Relaxed surfaces of Ge9Ir2V2 (Imm2)

Miller indices refer to the conventional cell with roughly a = 4.1 Å, b = 44.5 Å, c = 5.7 Å. A slab's termination, or an adsorbate's site, needn't be the most stable one. Unless it was free, the lattice is the bulk crystal's, which may come from another functional.

A (010) slab (18 Ge, 4 Ir and 4 V atoms), relaxed in r2SCAN with the first 12 atoms held:
26
Lattice="4.0645 0 0 0 5.7429 0 0 0 34.8994" pbc="T T F"
Ge 0 4.319 13.443
V 0 1.454 13.516
Ir 2.032 2.895 13.521
Ge 2.032 1.398 15.538
Ir 0 5.694 15.456
V 2.032 4.289 15.594
Ge 0 4.381 17.548
Ge 2.032 2.824 17.645
Ge 2.032 1.404 19.641
Ge 0 5.735 19.586
Ge 2.032 2.903 21.607
Ge 0 4.324 21.605
Ge 0 5.557 7.138
Ge 2.032 1.289 7.542
V 0 1.453 9.368
Ir 2.032 2.814 9.421
Ge 0 4.302 9.368
Ir 0 0.028 11.411
V 2.032 4.332 11.408
Ge 2.032 1.467 11.475
Ge 0 0.008 23.62
Ge 2.032 1.434 23.599
Ge 2.032 2.923 25.603
Ge 0 4.347 25.655
Ge 2.032 1.007 27.094
Ge 0 5.566 27.87

A (010) slab (36 Ge, 8 Ir and 8 V atoms), relaxed in r2SCAN:
52
Lattice="7.0357 0 0 2.3396 6.6353 0 0 0 36.8401" pbc="T T F"
Ge 4.535 5.357 7.485
Ge 0.567 0.491 8.073
Ge 3.692 2.721 8.964
Ge 3.496 0.108 9.183
Ge 8.155 5.743 9.157
Ge 1.269 3.122 9.265
Ge 6.941 2.432 11.225
Ge 4.616 3.332 11.197
Ge 4.685 5.83 11.218
Ge 9.333 6.557 11.261
Ge 8.138 3.272 13.23
Ge 5.789 6.619 13.245
Ge 3.572 2.56 13.302
Ge 8.23 5.826 13.335
V 4.658 0.829 15.279
Ge 6.985 2.472 15.349
V 2.306 4.132 15.284
Ir 4.621 3.287 15.417
Ge 4.635 5.787 15.353
Ir 9.309 6.604 15.415
Ir 3.515 0.016 17.363
V 1.162 0.84 17.368
Ge 3.507 2.498 17.439
Ir 8.203 3.332 17.367
V 5.851 4.158 17.37
Ge 8.192 5.816 17.436
Ge 7.022 2.498 19.404
Ge 4.677 5.816 19.401
Ir 7.034 0.015 19.474
V 4.681 0.84 19.47
Ir 4.684 3.333 19.477
V 2.331 4.157 19.472
Ir 8.139 3.287 21.425
Ir 5.791 6.605 21.423
Ge 3.465 2.47 21.487
Ge 8.155 5.79 21.491
V 1.136 0.814 21.556
V 5.828 4.146 21.561
Ge 7.061 2.509 23.505
Ge 4.742 5.878 23.538
Ge 4.62 3.301 23.595
Ge 9.308 6.59 23.611
Ge 3.446 0.015 25.643
Ge 3.516 2.512 25.622
Ge 8.163 3.239 25.579
Ge 8.111 5.75 25.615
Ge 2.439 6.439 27.575
Ge 6.985 2.425 27.683
Ge 4.666 3.425 27.657
Ge 4.862 6.039 27.876
Ge 1.737 3.808 28.767
Ge 3.366 2.04 29.355

A (0 11 1) slab (72 Ge, 16 Ir and 16 V atoms), relaxed in r2SCAN with the first 52 atoms held:
104
Lattice="4.0645 0 0 2.0323 38.6534 0 0 0 26.2931" pbc="T T F"
V 4.065 14.078 10.59
V 2.032 3.428 10.744
V 4.065 7.002 10.721
V 2.032 10.563 10.654
Ir 4.065 4.655 11.44
Ge 4.065 18.755 11.38
Ir 4.065 11.744 11.481
Ir 2.032 15.146 11.513
Ge 2.032 22.253 11.472
Ge 4.065 25.796 11.498
Ge 2.032 29.286 11.518
Ge 4.065 32.79 11.547
Ge 2.032 36.27 11.528
Ge 2.032 1.049 11.574
Ir 2.032 8.177 11.556
Ge 4.065 23.439 12.241
Ge 2.032 5.791 12.341
Ge 4.065 9.386 12.313
Ge 4.065 16.376 12.28
Ge 2.032 26.956 12.319
Ge 4.065 30.448 12.337
Ge 4.065 2.377 12.393
Ge 2.032 12.862 12.366
Ge 2.032 19.972 12.357
Ge 2.032 33.952 12.364
Ge 4.065 37.391 12.387
V 4.065 18.771 13.901
V 4.065 11.695 14.032
V 2.032 15.256 13.964
V 2.032 8.121 14.054
Ge 4.065 23.448 14.69
Ge 4.065 2.309 14.838
Ir 4.065 9.348 14.75
Ir 4.065 16.437 14.791
Ir 2.032 19.839 14.823
Ge 2.032 26.946 14.783
Ge 4.065 30.489 14.809
Ge 2.032 33.979 14.828
Ge 2.032 5.742 14.885
Ir 2.032 12.87 14.866
Ge 4.065 37.483 14.857
Ge 4.065 14.078 15.623
Ge 4.065 21.069 15.59
Ge 4.065 28.132 15.551
Ge 2.032 31.649 15.63
Ge 4.065 35.141 15.648
Ge 2.032 3.431 15.697
Ge 4.065 7.07 15.703
Ge 2.032 10.484 15.651
Ge 2.032 17.555 15.676
Ge 2.032 24.665 15.667
Ge 2.032 38.645 15.675
V 2.032 5.763 7.469
V 4.065 9.312 7.462
V 4.065 2.215 7.568
V 4.065 37.327 7.687
Ge 4.065 13.936 7.835
Ge 4.065 20.994 7.809
Ge 2.032 31.634 7.951
Ge 4.065 34.941 8.136
Ir 2.032 3.419 8.229
Ir 4.065 6.948 8.156
Ge 4.065 28.162 8.232
Ir 2.032 38.541 8.181
Ir 2.032 10.357 8.284
Ge 2.032 24.399 8.713
Ge 4.065 11.686 8.932
Ge 2.032 14.924 8.935
Ge 2.032 1.051 9.001
Ge 4.065 4.616 8.966
Ge 2.032 8.08 9.021
Ge 4.065 18.699 8.97
Ge 2.032 21.954 8.961
Ge 4.065 25.777 9.001
Ge 2.032 29.353 8.998
Ge 4.065 32.608 9.042
Ge 2.032 17.275 9.135
Ge 2.032 36.237 9.086
V 2.032 19.981 17.333
V 4.065 23.497 17.267
V 2.032 12.777 17.359
V 4.065 16.399 17.371
Ge 4.065 28.349 18.041
Ir 4.065 13.979 18.095
Ir 2.032 17.58 18.118
Ir 4.065 21.193 18.067
Ir 2.032 24.686 18.062
Ge 4.065 0.202 18.179
Ge 2.032 3.407 18.193
Ge 4.065 7.231 18.215
Ge 2.032 10.341 18.224
Ge 2.032 31.519 18.152
Ge 4.065 35.039 18.157
Ge 4.065 4.802 18.401
Ge 2.032 36.412 18.41
Ge 4.065 25.848 18.588
Ge 2.032 15.206 18.744
Ge 4.065 18.815 18.757
Ge 2.032 22.377 18.809
Ge 4.065 11.702 18.935
Ge 4.065 32.68 18.976
Ge 2.032 29.227 19.185
Ge 2.032 1.137 19.337
Ge 2.032 8.127 19.38

A (0 11 1) slab (72 Ge, 16 Ir and 16 V atoms), relaxed in r2SCAN with the first 52 atoms held:
104
Lattice="4.0645 0 0 2.0323 38.6534 0 0 0 26.2931" pbc="T T F"
V 4.065 14.078 10.59
V 2.032 3.428 10.744
V 4.065 7.002 10.721
V 2.032 10.563 10.654
Ir 4.065 4.655 11.44
Ge 4.065 18.755 11.38
Ir 4.065 11.744 11.481
Ir 2.032 15.146 11.513
Ge 2.032 22.253 11.472
Ge 4.065 25.796 11.498
Ge 2.032 29.286 11.518
Ge 4.065 32.79 11.547
Ge 2.032 36.27 11.528
Ge 2.032 1.049 11.574
Ir 2.032 8.177 11.556
Ge 4.065 23.439 12.241
Ge 2.032 5.791 12.341
Ge 4.065 9.386 12.313
Ge 4.065 16.376 12.28
Ge 2.032 26.956 12.319
Ge 4.065 30.448 12.337
Ge 4.065 2.377 12.393
Ge 2.032 12.862 12.366
Ge 2.032 19.972 12.357
Ge 2.032 33.952 12.364
Ge 4.065 37.391 12.387
V 4.065 18.771 13.901
V 4.065 11.695 14.032
V 2.032 15.256 13.964
V 2.032 8.121 14.054
Ge 4.065 23.448 14.69
Ge 4.065 2.309 14.838
Ir 4.065 9.348 14.75
Ir 4.065 16.437 14.791
Ir 2.032 19.839 14.823
Ge 2.032 26.946 14.783
Ge 4.065 30.489 14.809
Ge 2.032 33.979 14.828
Ge 2.032 5.742 14.885
Ir 2.032 12.87 14.866
Ge 4.065 37.483 14.857
Ge 4.065 14.078 15.623
Ge 4.065 21.069 15.59
Ge 4.065 28.132 15.551
Ge 2.032 31.649 15.63
Ge 4.065 35.141 15.648
Ge 2.032 3.431 15.697
Ge 4.065 7.07 15.703
Ge 2.032 10.484 15.651
Ge 2.032 17.555 15.676
Ge 2.032 24.665 15.667
Ge 2.032 38.645 15.675
V 2.032 5.755 7.468
V 4.065 9.298 7.461
V 4.065 2.209 7.567
V 4.065 37.336 7.664
Ge 4.065 13.924 7.833
Ge 4.065 20.951 7.808
Ge 4.065 28.011 7.848
Ge 4.065 34.94 8.064
Ir 2.032 3.404 8.229
Ir 4.065 6.936 8.156
Ir 2.032 38.523 8.177
Ir 2.032 10.349 8.28
Ge 2.032 31.371 8.551
Ge 2.032 24.345 8.763
Ge 4.065 11.679 8.931
Ge 2.032 14.908 8.929
Ge 2.032 1.042 9.009
Ge 4.065 4.606 8.968
Ge 2.032 8.072 9.02
Ge 4.065 18.667 8.974
Ge 2.032 21.906 8.959
Ge 4.065 25.745 9.01
Ge 2.032 28.956 9.017
Ge 4.065 32.663 9.052
Ge 2.032 36.212 9.075
Ge 2.032 17.25 9.164
V 2.032 19.972 17.332
V 4.065 23.491 17.273
V 2.032 12.78 17.355
V 4.065 16.401 17.37
Ge 4.065 28.324 18.043
Ir 4.065 13.978 18.097
Ir 2.032 17.575 18.118
Ir 4.065 21.176 18.064
Ir 2.032 24.681 18.066
Ge 4.065 35.206 18.146
Ge 4.065 0.346 18.184
Ge 2.032 3.503 18.177
Ge 4.065 7.303 18.219
Ge 2.032 10.369 18.228
Ge 2.032 32.095 18.16
Ge 2.032 29.68 18.272
Ge 4.065 4.887 18.383
Ge 2.032 36.579 18.376
Ge 4.065 25.897 18.566
Ge 2.032 15.205 18.742
Ge 4.065 18.809 18.768
Ge 2.032 22.37 18.775
Ge 4.065 11.716 18.964
Ge 2.032 1.264 19.333
Ge 4.065 32.986 19.323
Ge 2.032 8.174 19.389

A (071) slab (54 Ge, 12 Ir and 12 V atoms), relaxed in r2SCAN with the first 47 atoms held:
78
Lattice="4.0645 0 0 2.0323 30.007 0 0 0 30.4585" pbc="T T F"
Ge 4.065 15.934 11.544
Ge 2.032 26.693 11.593
V 2.032 4.972 11.806
Ge 4.065 13.415 11.897
Ge 2.032 2.468 12.091
Ge 2.032 0.035 12.374
Ge 2.032 19.326 12.406
V 4.065 8.463 12.572
Ir 4.065 6.016 12.756
Ge 2.032 16.905 12.765
Ge 4.065 3.583 13.182
Ge 4.065 22.776 13.213
V 2.032 11.951 13.292
Ge 4.065 20.312 13.417
Ir 2.032 9.425 13.646
Ge 2.032 6.924 13.885
V 4.065 15.394 14.006
Ge 2.032 26.176 14.002
Ge 2.032 23.726 14.269
Ir 4.065 12.92 14.359
Ge 4.065 10.437 14.65
Ge 4.065 29.586 14.803
Ir 2.032 16.232 15.141
Ge 4.065 27.128 15.058
Ge 2.032 13.816 15.469
Ge 4.065 2.977 15.552
Ge 4.065 19.781 15.808
Ge 4.065 0.533 15.857
V 2.032 8.819 16.07
Ge 4.065 17.262 16.161
Ge 2.032 6.315 16.355
Ge 2.032 3.882 16.638
Ge 2.032 23.172 16.67
V 4.065 12.31 16.836
Ir 4.065 9.863 17.02
Ge 2.032 20.752 17.029
Ge 4.065 7.43 17.446
Ge 4.065 26.623 17.477
V 2.032 15.798 17.556
Ge 4.065 24.159 17.681
Ir 2.032 13.272 17.91
Ge 2.032 10.771 18.149
Ge 4.065 0.015 18.266
V 4.065 19.241 18.27
Ge 2.032 27.573 18.534
Ir 4.065 16.767 18.623
Ge 4.065 14.284 18.914
Ge 4.065 10.787 7.707
Ge 2.032 12.166 8.227
Ge 4.065 18.582 8.553
Ge 4.065 15.994 9.119
Ge 2.032 14.438 9.217
Ge 2.032 19.401 9.851
V 4.065 11.101 10.122
Ge 2.032 21.873 10.167
Ge 4.065 25.757 10.443
Ir 2.032 12.404 10.831
Ge 4.065 23.212 10.751
Ge 2.032 9.833 11.174
Ge 2.032 29.173 11.229
Ge 2.032 3.319 19.067
Ir 2.032 20.141 19.436
Ge 2.032 0.834 19.47
Ge 4.065 4.627 19.6
Ge 2.032 17.703 19.689
Ge 4.065 7.048 19.932
V 2.032 12.65 20.318
Ge 4.065 21.088 20.398
Ge 2.032 10.113 20.644
V 4.065 16.201 21.104
Ge 2.032 7.687 21.258
Ir 4.065 13.707 21.318
Ge 4.065 11.29 21.667
V 2.032 19.718 21.874
Ir 2.032 17.253 22.104
Ge 2.032 14.768 22.198
Ir 4.065 20.64 22.778
Ge 4.065 18.229 23.07

A (101) slab (72 Ge, 16 Ir and 16 V atoms), relaxed in r2SCAN with the first 52 atoms held:
104
Lattice="7.0357 0 0 -3.5179 22.2801 0 0 0 26.2039" pbc="T T F"
Ge 4.693 0 10.625
Ge 1.181 1.998 10.629
Ge 4.66 3.961 10.601
Ge 4.655 8.064 10.598
Ge 1.177 10.16 10.626
Ge 4.695 12.12 10.626
Ge 1.137 14.216 10.598
Ge 1.142 18.319 10.601
Ge -2.337 20.282 10.629
Ge 1.228 6.054 10.662
Ge -2.29 16.226 10.662
Ge 2.333 4.017 11.444
Ge 5.819 5.958 11.421
Ir 2.3 8.146 11.42
Ir -1.218 14.134 11.42
Ge 2.301 16.322 11.421
Ge -1.185 18.263 11.444
Ge 2.358 0 11.462
Ge 5.883 1.996 11.467
Ir -1.159 10.081 11.462
Ir 2.359 12.199 11.462
Ge 2.365 20.284 11.467
V -0.021 8.008 12.268
V 3.526 10.086 12.289
V 0.008 12.194 12.289
V 3.497 14.272 12.268
Ge 2.345 0 13.942
Ge 5.869 1.998 13.947
Ge 2.312 3.961 13.919
Ge 2.307 8.064 13.915
Ge -1.171 10.16 13.944
Ge 2.347 12.12 13.944
Ge -1.211 14.216 13.915
Ge -1.206 18.319 13.919
Ge 2.351 20.282 13.947
Ge 5.915 6.054 13.979
Ge 2.398 16.226 13.979
Ge 3.471 5.958 14.739
Ir -0.048 8.146 14.738
Ir 3.469 14.134 14.738
Ge -0.047 16.322 14.739
Ge 0.01 0 14.78
Ge 3.535 1.996 14.785
Ge -0.015 4.017 14.762
Ir 3.529 10.081 14.78
Ir 0.011 12.199 14.78
Ge 3.503 18.263 14.762
Ge 0.017 20.284 14.785
V 4.667 8.008 15.586
V 1.178 10.086 15.606
V 4.696 12.194 15.606
V 1.149 14.272 15.586
Ge -0.016 3.938 6.93
Ge 3.503 18.342 6.928
Ge -0.009 20.321 7.02
Ge 3.51 1.941 7.058
Ge 3.539 10.132 7.511
Ge 0.023 12.149 7.517
Ge 3.504 14.305 7.648
Ge 3.724 5.964 7.735
Ge -0.017 7.973 7.651
Ge 0.204 16.318 7.754
Ge 3.516 22.269 7.938
Ge 1.236 2.098 8.113
Ge 4.788 3.772 8.099
Ir 4.683 8.098 8.138
Ir 1.171 14.182 8.14
Ge 1.278 18.507 8.104
Ge -2.263 20.173 8.117
Ge 1.061 22.265 8.134
Ge 1.173 5.766 8.165
Ir 1.185 10.061 8.179
Ir 4.704 12.217 8.177
Ge -2.346 16.514 8.165
V 2.336 7.938 8.896
V -1.159 10.12 8.918
V 2.36 12.157 8.921
V -1.181 14.34 8.896
Ge -0.048 8.039 17.248
Ge 0.022 0.173 17.279
Ge 3.387 2.176 17.307
Ge -0.087 3.94 17.262
Ge 3.582 5.999 17.332
Ge 3.466 10.178 17.295
Ge -0.046 12.107 17.292
Ge 3.486 14.257 17.254
Ge 0.079 16.287 17.331
Ge 3.341 18.216 17.287
Ge 0.044 20.146 17.297
Ge 4.597 0.075 17.51
Ge -2.403 20.277 17.571
Ir 4.6 8.178 17.989
Ir 1.097 14.102 17.99
Ir 1.128 10.101 18.137
Ir 4.652 12.182 18.137
Ge 1.123 5.909 18.186
Ge -2.339 16.36 18.236
Ge 4.696 4.023 18.378
Ge 1.145 2.083 18.462
Ge 1.129 18.228 18.524
V 2.234 7.981 18.654
V -1.264 14.267 18.673
V -1.228 10.11 18.832
V 2.291 12.163 18.832

A (101) slab (72 Ge, 16 Ir and 16 V atoms), relaxed in r2SCAN with the first 52 atoms held:
104
Lattice="7.0357 0 0 -3.5179 22.2801 0 0 0 26.2039" pbc="T T F"
Ge 4.693 0 10.625
Ge 1.181 1.998 10.629
Ge 4.66 3.961 10.601
Ge 4.655 8.064 10.598
Ge 1.177 10.16 10.626
Ge 4.695 12.12 10.626
Ge 1.137 14.216 10.598
Ge 1.142 18.319 10.601
Ge -2.337 20.282 10.629
Ge 1.228 6.054 10.662
Ge -2.29 16.226 10.662
Ge 2.333 4.017 11.444
Ge 5.819 5.958 11.421
Ir 2.3 8.146 11.42
Ir -1.218 14.134 11.42
Ge 2.301 16.322 11.421
Ge -1.185 18.263 11.444
Ge 2.358 0 11.462
Ge 5.883 1.996 11.467
Ir -1.159 10.081 11.462
Ir 2.359 12.199 11.462
Ge 2.365 20.284 11.467
V -0.021 8.008 12.268
V 3.526 10.086 12.289
V 0.008 12.194 12.289
V 3.497 14.272 12.268
Ge 2.345 0 13.942
Ge 5.869 1.998 13.947
Ge 2.312 3.961 13.919
Ge 2.307 8.064 13.915
Ge -1.171 10.16 13.944
Ge 2.347 12.12 13.944
Ge -1.211 14.216 13.915
Ge -1.206 18.319 13.919
Ge 2.351 20.282 13.947
Ge 5.915 6.054 13.979
Ge 2.398 16.226 13.979
Ge 3.471 5.958 14.739
Ir -0.048 8.146 14.738
Ir 3.469 14.134 14.738
Ge -0.047 16.322 14.739
Ge 0.01 0 14.78
Ge 3.535 1.996 14.785
Ge -0.015 4.017 14.762
Ir 3.529 10.081 14.78
Ir 0.011 12.199 14.78
Ge 3.503 18.263 14.762
Ge 0.017 20.284 14.785
V 4.667 8.008 15.586
V 1.178 10.086 15.606
V 4.696 12.194 15.606
V 1.149 14.272 15.586
Ge -0.011 3.933 6.941
Ge 3.506 18.345 6.935
Ge 3.519 1.954 7.017
Ge -0.001 20.331 7.053
Ge 3.549 10.131 7.506
Ge 0.031 12.15 7.507
Ge -0.011 7.981 7.646
Ge 3.508 14.297 7.642
Ge 3.729 5.965 7.74
Ge 0.205 16.314 7.741
Ge 0.003 0.004 7.943
Ge 4.582 0.011 8.133
Ge 1.266 2.099 8.116
Ge 4.793 3.772 8.103
Ir 4.687 8.099 8.137
Ir 1.171 14.181 8.136
Ge 1.279 18.501 8.105
Ge -2.264 20.181 8.118
Ge 1.175 5.769 8.165
Ir 1.191 10.064 8.179
Ir 4.708 12.215 8.179
Ge -2.345 16.51 8.163
V 2.337 7.941 8.895
V -1.156 10.122 8.921
V 2.362 12.157 8.921
V -1.18 14.34 8.895
Ge 0.067 0.13 17.281
Ge 3.36 1.998 17.3
Ge 0.086 3.93 17.265
Ge -0.046 8.028 17.26
Ge 3.456 10.192 17.291
Ge -0.05 12.103 17.292
Ge 3.487 14.264 17.259
Ge 0.087 16.284 17.33
Ge 3.359 18.21 17.282
Ge 0.071 20.115 17.295
Ge 3.521 6.058 17.351
Ge -2.358 20.246 17.624
Ge 4.707 3.992 17.703
Ge 1.166 22.265 17.654
Ir 4.6 8.202 17.989
Ir 1.099 14.095 17.986
Ir 1.125 10.096 18.144
Ir 4.647 12.191 18.138
Ge -2.327 16.355 18.23
Ge 1.116 5.948 18.284
Ge 1.157 2.022 18.535
Ge 1.153 18.209 18.52
V 2.256 8.035 18.706
V -1.25 14.266 18.677
V -1.232 10.121 18.831
V 2.293 12.171 18.835
